Crystal record: BeAg2GeTe4 (Ama2)

BeAg2GeTe4 was modelled from BeAg2SnTe4 (I-42m; itself a constructed crystal) by rearranging the Be and Ag atoms into a pattern of space group Ama2, then replacing Sn by Ge.

How was it computed?
Structure relaxed by r2SCAN in the program VASP. Also run on that structure: the hybrid HSE06 (VASP). Relaxed separately: PBEsol (GPAW) and the machine-learned potential PET-MAD-S 1.6.

Computing times, on virtual CPUs of a shared AMD EPYC server
Method | k-points | One run
r2SCAN (VASP) | 4×4×4 | not given
PBEsol (GPAW) | 4×4×4 | 2.6 min on 8 CPUs
r2SCANh (VASP) | 2×2×2 | not given
HSE06 (VASP) | 3×3×2 | not given
PET-MAD-S 1.6 | n/a | under 1 s on 1 CPU
One run is the wall time to compute the 16-atom cell from scratch, at fixed geometry with those k-points, plus any analysis of its bands, orbitals and charges, which differs between methods. Semilocal runs correct the energies, forces and stresses of r2SCANh (VASP) for a coarse k-mesh, and a single run's time leaves them out.

Spin-orbit coupling is left out of the properties listed below, though the crystal holds Te.

Where are the atoms?
data_BeAg2GeTe4
_symmetry_space_group_name_H-M 'Ama2'
_symmetry_Int_Tables_number 40
_cell_length_a 8.786
_cell_length_b 8.865
_cell_length_c 11.924
_cell_angle_alpha 90
_cell_angle_beta 90
_cell_angle_gamma 90
loop_
_atom_site_label
_atom_site_fract_x
_atom_site_fract_y
_atom_site_fract_z
Ag1 0.75 0.2358 0.2486
Be1 0 0 0.5025
Ag2 0 0 0.0071
Ge1 0.25 0.2738 0.2497
Te1 0.25 0.0211 0.3834
Te2 0.25 0.0043 0.8758
Te3 0.0102 0.2688 0.1165

Be has 4 Te at 2.46 to 2.62 Å; Ag has 4 Te at 2.70 to 2.79 Å; Ge has 4 Te at 2.54 to 2.75 Å.

What is known of its stability?
At 0 K, PET-MAD-S 1.6 finds no imaginary vibration at the zone centre.

What does the calculation predict?
Method | Band gap (eV) | Formation energy (eV/atom) | Volume per atom (Å³) | Bulk modulus (GPa)
r2SCAN | 0.00 | −0.142 | 29.02 | n/a
HSE06 | 0.40 | n/a | n/a | n/a
PBEsol | 0.00 | −0.067 | 28.08 | n/a
PET-MAD-S 1.6 | n/a | −0.159 | 29.12 | 43

It has no band gap in r2SCAN.